Relaxed crystal structures

CaZrO (P-3m1), relaxed in r2SCAN:
{"group": "P-3m1", "cell": {"a": 3.338, "c": 11.279}, "sites": [["Ca", "2d", "1/3", "2/3", 0.1477], ["Zr", "2d", "1/3", "2/3", 0.6097], ["O", "2c", 0, 0, 0.2681]]}

CaZrO (P3m1), relaxed in r2SCAN:
{"group": "P3m1", "cell": {"a": 3.321, "c": 11.111}, "sites": [["Ca", "1a", 0, 0, 0], ["O", "1b", "1/3", "2/3", 0.1268], ["Ca", "1c", "2/3", "1/3", 0.2533], ["O", "1a", 0, 0, 0.3775], ["Zr", "1b", "1/3", "2/3", 0.5056], ["Zr", "1c", "2/3", "1/3", 0.7248]]}

CaZrO (P-3m1), relaxed in r2SCAN:
{"group": "P-3m1", "cell": {"a": 3.41, "c": 11.003}, "sites": [["O", "1a", 0, 0, 0], ["Ca", "2d", "1/3", "2/3", 0.1265], ["Zr", "2d", "2/3", "1/3", 0.3943], ["O", "1b", 0, 0, 0.5]]}

CaZrO (P4/nmm), relaxed in r2SCAN:
{"group": "P4/nmm", "origin": 2, "cell": {"a": 3.444, "c": 8.844}, "sites": [["O", "2c", 0.25, 0.25, 0.1383], ["Ca", "2c", 0.25, 0.25, 0.8676], ["Zr", "2c", 0.25, 0.25, 0.3975]]}

CaZrO (P3m1), relaxed in r2SCAN:
{"group": "P3m1", "cell": {"a": 3.335, "c": 138.836}, "sites": [["Ca", "1a", 0, 0, 0], ["O", "1b", "1/3", "2/3", 0.0102], ["Ca", "1c", "2/3", "1/3", 0.0203], ["O", "1a", 0, 0, 0.0303], ["Ca", "1b", "1/3", "2/3", 0.0404], ["O", "1c", "2/3", "1/3", 0.0504], ["Ca", "1a", 0, 0, 0.0605], ["O", "1b", "1/3", "2/3", 0.0706], ["Ca", "1c", "2/3", "1/3", 0.0806], ["O", "1a", 0, 0, 0.0907], ["Ca", "1b", "1/3", "2/3", 0.1008], ["O", "1c", "2/3", "1/3", 0.1108], ["Ca", "1a", 0, 0, 0.1209], ["O", "1b", "1/3", "2/3", 0.131], ["Ca", "1c", "2/3", "1/3", 0.141], ["O", "1a", 0, 0, 0.1511], ["Ca", "1b", "1/3", "2/3", 0.1612], ["O", "1c", "2/3", "1/3", 0.1712], ["Ca", "1a", 0, 0, 0.1813], ["O", "1b", "1/3", "2/3", 0.1914], ["Ca", "1c", "2/3", "1/3", 0.2014], ["O", "1a", 0, 0, 0.2115], ["Ca", "1b", "1/3", "2/3", 0.2216], ["O", "1c", "2/3", "1/3", 0.2316], ["Ca", "1a", 0, 0, 0.2417], ["O", "1b", "1/3", "2/3", 0.2517], ["Ca", "1c", "2/3", "1/3", 0.2618], ["O", "1a", 0, 0, 0.2719], ["Ca", "1b", "1/3", "2/3", 0.282], ["O", "1c", "2/3", "1/3", 0.292], ["Ca", "1a", 0, 0, 0.3021], ["O", "1b", "1/3", "2/3", 0.3121], ["Ca", "1c", "2/3", "1/3", 0.3222], ["O", "1a", 0, 0, 0.3323], ["Ca", "1b", "1/3", "2/3", 0.3423], ["O", "1c", "2/3", "1/3", 0.3524], ["Ca", "1a", 0, 0, 0.3625], ["O", "1b", "1/3", "2/3", 0.3725], ["Ca", "1c", "2/3", "1/3", 0.3826], ["O", "1a", 0, 0, 0.3927], ["Ca", "1b", "1/3", "2/3", 0.4027], ["O", "1c", "2/3", "1/3", 0.4128], ["Ca", "1a", 0, 0, 0.4229], ["O", "1b", "1/3", "2/3", 0.4329], ["Ca", "1c", "2/3", "1/3", 0.443], ["O", "1a", 0, 0, 0.453], ["Ca", "1b", "1/3", "2/3", 0.4631], ["O", "1c", "2/3", "1/3", 0.4732], ["Ca", "1a", 0, 0, 0.4832], ["O", "1b", "1/3", "2/3", 0.4933], ["Ca", "1c", "2/3", "1/3", 0.5033], ["O", "1a", 0, 0, 0.5133], ["Zr", "1b", "1/3", "2/3", 0.5234], ["Zr", "1c", "2/3", "1/3", 0.5413], ["Zr", "1b", "1/3", "2/3", 0.5597], ["Zr", "1c", "2/3", "1/3", 0.5779], ["Zr", "1b", "1/3", "2/3", 0.5961], ["Zr", "1c", "2/3", "1/3", 0.6143], ["Zr", "1b", "1/3", "2/3", 0.6325], ["Zr", "1c", "2/3", "1/3", 0.6507], ["Zr", "1b", "1/3", "2/3", 0.669], ["Zr", "1c", "2/3", "1/3", 0.6872], ["Zr", "1b", "1/3", "2/3", 0.7054], ["Zr", "1c", "2/3", "1/3", 0.7236], ["Zr", "1b", "1/3", "2/3", 0.7418], ["Zr", "1c", "2/3", "1/3", 0.76], ["Zr", "1b", "1/3", "2/3", 0.7782], ["Zr", "1c", "2/3", "1/3", 0.7964], ["Zr", "1b", "1/3", "2/3", 0.8147], ["Zr", "1c", "2/3", "1/3", 0.8329], ["Zr", "1b", "1/3", "2/3", 0.8511], ["Zr", "1c", "2/3", "1/3", 0.8693], ["Zr", "1b", "1/3", "2/3", 0.8875], ["Zr", "1c", "2/3", "1/3", 0.9057], ["Zr", "1b", "1/3", "2/3", 0.9239], ["Zr", "1c", "2/3", "1/3", 0.9421], ["Zr", "1b", "1/3", "2/3", 0.9604], ["Zr", "1c", "2/3", "1/3", 0.9781]]}

CaZrO (P4/nmm), relaxed in r2SCAN:
{"group": "P4/nmm", "origin": 2, "cell": {"a": 3.361, "c": 117.5}, "sites": [["O", "2c", 0.25, 0.25, 0.0102], ["Ca", "2c", 0.25, 0.25, 0.9898], ["Ca", "2c", 0.25, 0.25, 0.0307], ["O", "2c", 0.25, 0.25, 0.9693], ["O", "2c", 0.25, 0.25, 0.0512], ["Ca", "2c", 0.25, 0.25, 0.9488], ["Ca", "2c", 0.25, 0.25, 0.0717], ["O", "2c", 0.25, 0.25, 0.9283], ["O", "2c", 0.25, 0.25, 0.0922], ["Ca", "2c", 0.25, 0.25, 0.9078], ["Ca", "2c", 0.25, 0.25, 0.1127], ["O", "2c", 0.25, 0.25, 0.8873], ["O", "2c", 0.25, 0.25, 0.1332], ["Ca", "2c", 0.25, 0.25, 0.8668], ["Ca", "2c", 0.25, 0.25, 0.1537], ["O", "2c", 0.25, 0.25, 0.8463], ["O", "2c", 0.25, 0.25, 0.1742], ["Ca", "2c", 0.25, 0.25, 0.8258], ["Ca", "2c", 0.25, 0.25, 0.1947], ["O", "2c", 0.25, 0.25, 0.8053], ["O", "2c", 0.25, 0.25, 0.2152], ["Ca", "2c", 0.25, 0.25, 0.7848], ["Ca", "2c", 0.25, 0.25, 0.2357], ["O", "2c", 0.25, 0.25, 0.7643], ["O", "2c", 0.25, 0.25, 0.2565], ["Ca", "2c", 0.25, 0.25, 0.7439], ["Zr", "2c", 0.25, 0.25, 0.2765], ["Zr", "2c", 0.25, 0.25, 0.7066], ["Zr", "2c", 0.25, 0.25, 0.3112], ["Zr", "2c", 0.25, 0.25, 0.6707], ["Zr", "2c", 0.25, 0.25, 0.3472], ["Zr", "2c", 0.25, 0.25, 0.6348], ["Zr", "2c", 0.25, 0.25, 0.3832], ["Zr", "2c", 0.25, 0.25, 0.5989], ["Zr", "2c", 0.25, 0.25, 0.4191], ["Zr", "2c", 0.25, 0.25, 0.5629], ["Zr", "2c", 0.25, 0.25, 0.4551], ["Zr", "2c", 0.25, 0.25, 0.527], ["Zr", "2c", 0.25, 0.25, 0.491]]}

CaZrO (I41md), relaxed in r2SCAN:
{"group": "I4_1md", "cell": {"a": 4.597, "c": 10.126}, "sites": [["O", "4a", 0, 0, 0], ["Ca", "4a", 0, 0, 0.2378], ["Zr", "4a", 0, 0, 0.7661]]}

CaZrO (R3m), relaxed in r2SCAN:
{"group": "R3m", "cell": {"a": 3.297, "c": 33.734}, "sites": [["Ca", "3a", 0, 0, 0], ["O", "3a", 0, 0, 0.7075], ["Ca", "3a", 0, 0, 0.417], ["O", "3a", 0, 0, 0.1237], ["Zr", "3a", 0, 0, 0.8338], ["Zr", "3a", 0, 0, 0.242]]}

CaZrO (R3m), relaxed in r2SCAN:
{"group": "R3m", "cell": {"a": 3.333, "c": 128.884}, "sites": [["Ca", "3a", 0, 0, 0], ["Ca", "3a", 0, 0, 0.065], ["Ca", "3a", 0, 0, 0.1301], ["Ca", "3a", 0, 0, 0.355], ["Ca", "3a", 0, 0, 0.42], ["Ca", "3a", 0, 0, 0.4852], ["Ca", "3a", 0, 0, 0.71], ["Ca", "3a", 0, 0, 0.7751], ["Zr", "3a", 0, 0, 0.5275], ["Zr", "3a", 0, 0, 0.5669], ["Zr", "3a", 0, 0, 0.606], ["Zr", "3a", 0, 0, 0.645], ["Zr", "3a", 0, 0, 0.8418], ["Zr", "3a", 0, 0, 0.8805], ["Zr", "3a", 0, 0, 0.9197], ["Zr", "3a", 0, 0, 0.9591], ["O", "3a", 0, 0, 0.0326], ["O", "3a", 0, 0, 0.0976], ["O", "3a", 0, 0, 0.3227], ["O", "3a", 0, 0, 0.3876], ["O", "3a", 0, 0, 0.4527], ["O", "3a", 0, 0, 0.6776], ["O", "3a", 0, 0, 0.7426], ["O", "3a", 0, 0, 0.8077]]}
